Relaxed structures: Fd-3m YNi2(100) on Pnma Ni2Si(100)

2 cells of YNi2(100) on 2 of Ni2Si(100), with [010] along [001]; the film is strained by +4.2% and −1.5% in the plane and −1.0% along its normal. The learned potential PET-MAD placed the film on the substrate, for up to three pairs of terminations. DFT then relaxed up to 6 Å on each side of the interface, with the rest of the substrate held and the rest of the film rigid, and the same atoms of each slab alone.

The interface (68 Ni, 20 Si and 14 Y atoms), relaxed in r2SCAN+rVV10:
102
Lattice="0 6.9961 0 -7.396 0 0 0 0 38.4" pbc="T T F"
Ni -6.472 0.457 7.413
Ni -2.774 0.457 7.413
Si -6.471 2.733 7.498
Si -2.773 2.733 7.498
Si -4.623 6.284 7.878
Si -0.925 6.284 7.878
Ni -4.623 3.982 8.008
Ni -0.925 3.982 8.008
Ni -4.623 1.614 8.57
Ni -0.925 1.614 8.57
Ni -6.471 5.438 8.97
Ni -2.773 5.438 8.97
Si -6.47 0.747 9.731
Si -2.772 0.747 9.731
Ni -6.471 3.05 9.77
Ni -2.773 3.05 9.77
Si -4.621 4.261 10.277
Si -0.923 4.261 10.277
Ni -4.622 6.555 10.356
Ni -0.924 6.555 10.356
Ni -4.623 1.965 11.064
Ni -0.925 1.965 11.064
Ni -6.472 4.97 11.468
Ni -2.774 4.97 11.468
Ni -6.472 0.415 12.04
Ni -2.774 0.415 12.04
Si -6.471 2.7 12.247
Si -2.773 2.7 12.247
Si -4.622 6.198 12.65
Si -0.924 6.198 12.65
Ni -4.622 3.917 12.836
Ni -0.924 3.917 12.836
Ni -4.601 1.401 13.49
Ni -0.935 1.399 13.493
Ni -6.472 5.59 13.938
Ni -2.766 5.596 13.911
Ni -6.483 3.098 14.43
Ni -2.77 3.088 14.508
Si -6.476 0.817 14.787
Si -2.758 0.819 14.812
Si -4.654 4.297 15.147
Si -0.894 4.28 15.14
Ni -0.905 6.543 15.404
Ni -4.622 6.575 15.354
Ni -0.836 2.043 15.903
Ni -4.74 2.101 15.86
Ni -2.781 4.966 16.304
Ni -6.47 4.974 16.45
Ni -2.714 0.327 17.011
Ni -6.493 0.468 17.038
Si -2.796 2.625 17.027
Ni -0.976 3.882 17.552
Si -4.56 6.201 17.614
Ni -4.583 3.933 17.65
Si -6.477 2.67 17.765
Si -0.849 6.145 17.754
Ni -4.568 1.477 18.165
Ni -1.055 1.507 18.341
Ni -2.761 5.295 18.83
Ni -6.178 5.818 19.074
Ni -2.784 2.94 19.236
Ni -6.537 1.274 19.744
Ni -5.041 3.231 19.872
Ni -0.99 6.673 19.918
Y -0.375 3.893 20.219
Y -3.809 0.463 20.348
Ni -1.235 1.488 21.384
Ni -4.96 4.942 21.438
Ni -3.137 3.188 21.525
Ni -6.663 6.607 21.479
Y -2.12 5.694 22.238
Y -5.842 2.255 22.265
Ni -3.03 1.406 23.168
Ni -1.209 3.165 23.165
Ni -6.741 4.91 23.176
Ni -4.864 6.661 23.179
Y -0.306 0.527 24.005
Y -4 4.041 24.054
Ni -4.899 1.412 24.913
Ni -6.748 3.161 24.913
Ni -1.201 4.91 24.913
Ni -3.05 6.659 24.913
Y -2.125 2.287 25.792
Y -5.823 5.785 25.792
Ni -6.751 1.408 26.663
Ni -4.902 3.165 26.661
Ni -3.053 4.906 26.663
Ni -1.204 6.663 26.661
Y -3.975 0.539 27.513
Y -0.277 4.037 27.513
Ni -1.175 1.398 28.454
Ni -3.083 3.177 28.455
Ni -4.873 4.896 28.454
Ni -6.781 6.675 28.455
Y -5.827 2.283 29.223
Y -2.129 5.781 29.223
Ni -3.05 1.372 30.059
Ni -1.211 3.196 30.061
Ni -6.748 4.87 30.059
Ni -4.909 6.694 30.061
Y -0.28 0.534 31.074
Y -3.978 4.032 31.074

The strained slab of Fd-3m YNi2(100) alone (28 Ni and 14 Y atoms), relaxed in r2SCAN+rVV10:
42
Lattice="0 6.9961 0 -7.396 0 0 0 0 25.6" pbc="T T F"
Ni -6.728 1.411 7.224
Ni -4.875 3.151 7.224
Ni -3.038 4.914 7.224
Ni -1.169 6.645 7.224
Y -3.905 0.578 7.483
Y -0.299 3.987 7.483
Ni -1.203 1.436 8.762
Ni -3.003 3.127 8.762
Ni -4.905 4.94 8.759
Ni -6.697 6.618 8.759
Y -5.802 2.281 9.543
Y -2.103 5.78 9.542
Ni -3.022 1.41 10.46
Ni -1.185 3.152 10.46
Ni -6.719 4.909 10.462
Ni -4.884 6.649 10.462
Y -0.253 0.53 11.336
Y -3.953 4.032 11.335
Ni -4.877 1.407 12.208
Ni -6.726 3.156 12.208
Ni -1.179 4.905 12.208
Ni -3.028 6.654 12.208
Y -2.103 2.281 13.087
Y -5.801 5.779 13.087
Ni -6.729 1.403 13.958
Ni -4.88 3.16 13.956
Ni -3.031 4.901 13.958
Ni -1.182 6.658 13.956
Y -3.953 0.534 14.808
Y -0.255 4.032 14.808
Ni -1.152 1.393 15.749
Ni -4.85 4.891 15.749
Ni -3.061 3.171 15.75
Ni -6.759 6.67 15.75
Y -5.804 2.278 16.518
Y -2.107 5.776 16.518
Ni -3.028 1.367 17.354
Ni -1.189 3.191 17.356
Ni -6.726 4.865 17.354
Ni -4.887 6.689 17.356
Y -0.258 0.529 18.369
Y -3.956 4.027 18.369

The interface (68 Ni, 20 Si and 14 Y atoms), relaxed in r2SCAN+rVV10:
102
Lattice="0 6.9961 0 -7.396 0 0 0 0 38.4" pbc="T T F"
Ni -6.472 0.457 7.521
Ni -2.774 0.457 7.521
Si -6.471 2.733 7.606
Si -2.773 2.733 7.606
Si -4.623 6.284 7.986
Si -0.925 6.284 7.986
Ni -4.623 3.982 8.115
Ni -0.925 3.982 8.115
Ni -4.623 1.614 8.678
Ni -0.925 1.614 8.678
Ni -6.471 5.438 9.078
Ni -2.773 5.438 9.078
Si -6.47 0.747 9.839
Si -2.772 0.747 9.839
Ni -6.471 3.05 9.877
Ni -2.773 3.05 9.877
Si -4.621 4.261 10.385
Si -0.923 4.261 10.385
Ni -4.622 6.555 10.464
Ni -0.924 6.555 10.464
Ni -4.623 1.965 11.171
Ni -0.925 1.965 11.171
Ni -6.472 4.97 11.576
Ni -2.774 4.97 11.576
Ni -6.472 0.415 12.148
Ni -2.774 0.415 12.148
Si -6.471 2.7 12.354
Si -2.773 2.7 12.354
Si -4.622 6.198 12.758
Si -0.924 6.198 12.758
Ni -4.622 3.917 12.944
Ni -0.924 3.917 12.944
Ni -4.595 1.406 13.591
Ni -0.949 1.406 13.608
Ni -6.484 5.538 14.014
Ni -2.763 5.595 14.004
Ni -6.473 3.07 14.614
Ni -2.763 3.075 14.574
Si -6.477 0.782 14.784
Si -2.765 0.789 14.967
Si -4.595 4.243 15.261
Si -0.939 4.26 15.262
Ni -4.637 6.535 15.43
Ni -0.905 6.544 15.511
Ni -4.568 1.982 15.989
Ni -0.988 2.006 16.042
Ni -2.772 5.104 16.387
Ni -6.453 5.02 16.491
Ni -6.465 0.454 16.977
Si -6.48 2.724 17.114
Ni -2.745 0.519 17.256
Ni -4.518 3.871 17.583
Ni -0.988 3.922 17.612
Si -4.607 6.195 17.764
Si -0.879 6.268 17.958
Ni -4.828 1.644 18.447
Si -2.704 2.716 18.408
Ni -0.666 1.553 18.636
Ni -2.798 5.051 18.798
Ni -6.207 6.847 19.244
Y -6.499 4.219 19.533
Y -3.018 0.421 20.032
Ni -3.92 3.21 20.474
Ni -5.844 1.567 20.777
Ni -0.391 6.805 20.883
Ni -2.086 5.033 20.994
Y -1.159 2.529 21.392
Y -4.995 5.849 21.732
Ni -5.83 3.313 22.437
Ni -4.008 1.571 22.461
Ni -0.251 5.058 22.547
Ni -2.141 6.817 22.619
Y -3.049 4.109 23.339
Y -6.832 0.742 23.371
Ni -2.163 1.581 24.236
Ni -0.282 3.306 24.237
Ni -5.825 5.04 24.276
Ni -4.018 6.816 24.253
Y -4.917 2.429 25.142
Y -1.233 5.912 25.144
Ni -0.294 1.557 25.997
Ni -2.143 3.306 25.997
Ni -3.992 5.055 25.997
Ni -5.841 6.804 25.997
Y -3.068 0.681 26.884
Y -6.766 4.179 26.884
Ni -5.859 1.541 27.752
Ni -3.979 3.319 27.75
Ni -2.161 5.039 27.752
Ni -0.281 6.817 27.75
Y -1.219 2.43 28.629
Y -4.917 5.928 28.629
Ni -4.007 1.578 29.428
Ni -5.824 3.286 29.428
Ni -0.309 5.076 29.428
Ni -2.126 6.784 29.428
Y -6.764 0.682 30.647
Y -3.066 4.181 30.647
Ni -2.121 1.583 30.973
Ni -0.309 3.279 30.971
Ni -5.819 5.081 30.973
Ni -4.007 6.777 30.971

The strained slab of Fd-3m YNi2(100) alone (28 Ni and 14 Y atoms), relaxed in r2SCAN+rVV10:
42
Lattice="0 6.9961 0 -7.396 0 0 0 0 25.6" pbc="T T F"
Y -2.813 3.814 6.478
Y -6.396 4.633 7.931
Y -3.678 0.196 8.019
Ni -5.974 1.591 8.474
Ni -4.08 3.103 8.483
Ni -1.918 5.043 8.481
Ni -0.382 6.878 8.509
Y -1.233 2.378 9.336
Ni -5.918 3.269 10.236
Ni -2.123 6.827 10.236
Ni -3.904 1.575 10.291
Ni -0.332 4.962 10.274
Y -6.411 0.353 10.771
Y -3.427 4.482 10.772
Ni -2.115 1.576 11.976
Ni -0.3 3.233 11.966
Ni -5.891 4.967 12.031
Ni -3.936 6.849 12.031
Y -4.922 2.412 12.797
Y -1.207 5.922 12.765
Ni -0.281 1.547 13.689
Ni -2.131 3.296 13.689
Ni -3.979 5.045 13.689
Ni -5.829 6.795 13.689
Y -3.055 0.671 14.575
Y -6.753 4.169 14.575
Ni -5.846 1.532 15.444
Ni -3.967 3.31 15.442
Ni -2.148 5.03 15.444
Ni -0.269 6.808 15.442
Y -1.206 2.421 16.321
Y -4.904 5.919 16.321
Ni -3.994 1.569 17.12
Ni -5.811 3.276 17.12
Ni -0.296 5.067 17.12
Ni -2.113 6.775 17.12
Y -6.751 0.673 18.338
Y -3.053 4.171 18.338
Ni -2.108 1.573 18.665
Ni -0.296 3.27 18.662
Ni -5.806 5.072 18.665
Ni -3.994 6.768 18.662

The interface (68 Ni, 20 Si and 14 Y atoms), relaxed in r2SCAN+rVV10:
102
Lattice="0 6.9961 0 -7.396 0 0 0 0 38.4" pbc="T T F"
Ni -4.62 1.722 7.237
Ni -0.922 1.722 7.237
Ni -6.47 4.984 7.522
Ni -2.772 4.984 7.522
Si -6.47 2.739 8.074
Si -2.772 2.739 8.074
Si -4.62 6.193 8.168
Si -0.922 6.193 8.168
Ni -6.47 0.436 8.287
Ni -2.772 0.436 8.287
Ni -4.62 3.917 8.778
Ni -0.922 3.917 8.778
Ni -4.621 1.501 9.554
Ni -0.923 1.501 9.554
Ni -6.469 5.511 9.879
Ni -2.771 5.511 9.879
Ni -6.471 3.04 10.44
Ni -2.772 3.04 10.44
Si -6.47 0.74 10.665
Si -2.772 0.74 10.665
Si -4.621 4.264 11.046
Si -0.923 4.264 11.046
Ni -4.621 6.542 11.299
Ni -0.923 6.542 11.299
Ni -4.624 2.028 11.922
Ni -0.926 2.028 11.922
Ni -6.471 4.943 12.308
Ni -2.773 4.943 12.308
Ni -6.471 0.418 12.938
Ni -2.773 0.418 12.938
Si -6.471 2.7 13.124
Si -2.773 2.7 13.124
Si -4.624 6.183 13.539
Si -0.922 6.186 13.533
Ni -0.925 3.907 13.728
Ni -4.63 3.911 13.759
Ni -0.9 1.43 14.342
Ni -4.651 1.43 14.357
Ni -6.491 5.509 14.759
Ni -2.753 5.494 14.751
Ni -6.476 3.042 15.408
Ni -2.796 3.033 15.386
Si -2.759 0.745 15.488
Si -6.486 0.756 15.622
Si -0.935 4.255 16
Si -4.633 4.207 16.069
Ni -4.619 6.529 16.09
Ni -0.914 6.508 16.21
Ni -0.964 2.016 16.777
Ni -4.62 1.972 16.874
Ni -6.428 5.044 17.23
Ni -2.836 5 17.206
Ni -2.684 0.471 17.685
Ni -6.49 0.414 17.863
Si -6.556 2.731 17.978
Si -2.798 2.639 18.29
Ni -0.972 4.051 18.327
Si -4.477 6.276 18.326
Ni -4.644 3.878 18.549
Si -0.903 6.366 18.73
Ni -0.971 1.648 19.398
Ni -2.95 0.151 20.018
Ni -6.706 3.851 20.001
Y -5.384 1.403 20.237
Ni -5.09 5.551 20.254
Y -2.427 4.509 20.551
Ni -1.129 0.135 21.57
Ni -2.981 1.912 21.684
Ni -4.92 3.704 21.736
Ni -6.853 5.45 21.776
Y -0.27 2.709 22.262
Y -4.051 6.396 22.573
Ni -6.788 0.221 23.395
Ni -4.906 1.964 23.386
Ni -3.052 3.703 23.387
Ni -1.275 5.447 23.38
Y -2.09 1.111 24.217
Y -5.936 4.526 24.213
Ni -4.928 0.209 25.125
Ni -6.777 1.958 25.125
Ni -1.23 3.707 25.125
Ni -3.079 5.456 25.125
Y -4.003 2.832 26.003
Y -0.305 6.33 26.003
Ni -3.082 0.213 26.873
Ni -1.233 1.954 26.875
Ni -6.78 3.711 26.873
Ni -4.931 5.452 26.875
Y -5.853 1.085 27.725
Y -2.155 4.583 27.725
Ni -1.263 0.224 28.667
Ni -3.052 1.944 28.665
Ni -4.961 3.722 28.667
Ni -6.75 5.442 28.665
Y -0.308 2.829 29.435
Y -4.006 6.327 29.435
Ni -6.786 0.244 30.273
Ni -4.928 1.917 30.271
Ni -3.089 3.742 30.273
Ni -1.23 5.416 30.271
Y -2.158 1.08 31.286
Y -5.856 4.578 31.286
